Relaxed surfaces of LaPtAl3 (I4mm)

Miller indices refer to the conventional cell with roughly a = 4.3 Å, c = 10.7 Å. A slab's termination, or an adsorbate's site, needn't be the most stable one. Unless it was free, the lattice is the bulk crystal's, which may come from another functional.

A (112) slab (18 Al, 6 La and 6 Pt atoms), relaxed in r2SCAN with the first 10 atoms held:
30
Lattice="6.1621 0 0 0 6.1944 0 0 0 30.2309" pbc="T T F"
Al 0 0.731 13.166
La 3.081 1.556 13.639
Al 1.541 4.702 13.667
Al 4.622 4.702 13.667
Pt 0 2.87 14.392
Al 3.081 5.393 15.839
La 0 0.023 16.312
Al 1.541 3.17 16.34
Al 4.622 3.17 16.34
Pt 3.081 1.337 17.065
Al 0 3.744 7.915
La 3.081 4.702 8.33
Al 1.633 1.6 8.368
Al 4.529 1.6 8.368
Pt 0 5.965 8.937
Al 3.081 2.337 10.555
Al 1.526 0.105 10.91
Al 4.636 0.105 10.91
La 0 3.174 11.048
Pt 3.081 4.495 11.698
Al 0 3.844 18.489
Al 1.574 1.679 19.04
Al 4.588 1.679 19.04
La 3.081 4.696 19.016
Pt 0 6.022 19.62
Al 3.081 2.3 21.342
Al 1.418 0.244 21.61
Al 4.744 0.244 21.61
La 0 3.274 21.641
Pt 3.081 4.668 21.948

A (101) slab (12 Al, 4 La and 4 Pt atoms), relaxed in r2SCAN with the first 8 atoms held:
20
Lattice="4.3573 0 0 -2.1786 5.7986 0 0 0 30.7612" pbc="T T F"
Al 0 2.418 12.489
Pt 0 4.703 13.415
Al 0 0.043 13.877
La 2.179 2.48 14.865
Al 0 5.023 15.896
Al 0 0.781 16.527
Pt 0 3.066 17.453
Al 2.179 4.205 17.915
Al 2.179 2.468 8.053
Al 0 4.098 8.304
Pt 2.179 0.472 9.438
Al 0 1.696 9.748
La 2.179 4.207 10.828
Al 2.179 0.876 11.881
La 2.179 0.85 18.889
Al 0 3.381 19.947
Al 2.179 4.967 20.521
Pt 0 1.422 21.582
Al 2.179 2.618 21.935
La 0 5.127 22.714

A (110) slab (30 Al, 10 La and 10 Pt atoms), relaxed in r2SCAN:
50
Lattice="6.1621 0 0 0 10.7476 0 0 0 31.0452" pbc="T T F"
Al 1.358 2.521 8.089
Al 4.804 2.521 8.089
Al 0 4.48 9.204
Pt 3.081 1.334 9.321
La 3.081 5.452 9.375
Al 3.081 9.645 9.408
La 0 10.509 9.4
Pt 0 6.872 9.634
Al 1.494 2.685 10.826
Al 4.668 2.685 10.826
Al 1.58 8.144 11.008
Al 4.582 8.144 11.008
La 3.081 0.073 12.443
Pt 0 1.499 12.445
Al 3.081 4.352 12.404
La 0 5.381 12.376
Pt 3.081 6.812 12.456
Al 0 9.797 12.509
Al 1.524 2.728 13.99
Al 4.638 2.728 13.99
Al 1.557 8.084 13.993
Al 4.605 8.084 13.993
Pt 3.081 1.505 15.51
Al 0 4.425 15.499
La 3.081 5.34 15.471
Pt 0 6.879 15.535
Al 3.081 9.799 15.546
La 0 10.714 15.574
Al 1.524 2.71 17.052
Al 4.638 2.71 17.052
Al 1.557 8.102 17.056
Al 4.605 8.102 17.056
Al 3.081 4.424 18.536
Pt 0 1.438 18.589
La 0 5.447 18.602
Pt 3.081 6.873 18.6
Al 0 9.726 18.642
La 3.081 0.007 18.67
Al 1.501 2.771 20.038
Al 4.661 2.771 20.038
Al 1.587 8.059 20.22
Al 4.575 8.059 20.22
Pt 3.081 1.498 21.411
Al 0 4.272 21.637
La 3.081 5.135 21.645
La 0 0.078 21.67
Pt 0 6.708 21.724
Al 3.081 9.854 21.841
Al 1.723 7.895 22.957
Al 4.439 7.895 22.957

A (103) slab (18 Al, 6 La and 6 Pt atoms), relaxed in r2SCAN with the first 10 atoms held:
30
Lattice="4.3573 0 0 -2.1786 8.4614 0 0 0 30.86" pbc="T T F"
Al 0 3.443 13.355
Pt 0 0.979 13.789
La 0 6.796 14.002
Al 2.179 1.76 14.738
Al 2.179 4.509 14.651
Al 0 0.077 16.122
Pt 2.179 6.075 16.556
La 0 3.43 16.77
Al 2.179 1.143 17.419
Al 0 6.855 17.505
Al 2.179 1.573 8.032
Pt 0 7.574 8.415
La 2.179 5.219 8.535
Al 0.001 2.784 8.998
Al 0.001 0.05 9.141
Al 0 6.767 10.69
Pt 0.001 4.298 10.969
La 2.179 1.746 11.342
Al 2.179 7.864 11.893
Al 2.179 5.114 11.97
Al 2.178 5.16 18.881
Pt 2.18 2.688 19.342
La 0 0.071 19.513
Al 0 6.214 20.149
Al 0.001 3.493 20.249
Al 2.18 1.757 21.691
Pt 0.003 7.723 22.067
La 2.178 5.201 22.259
Al 0.003 0.117 22.835
Al 0.001 2.815 22.877
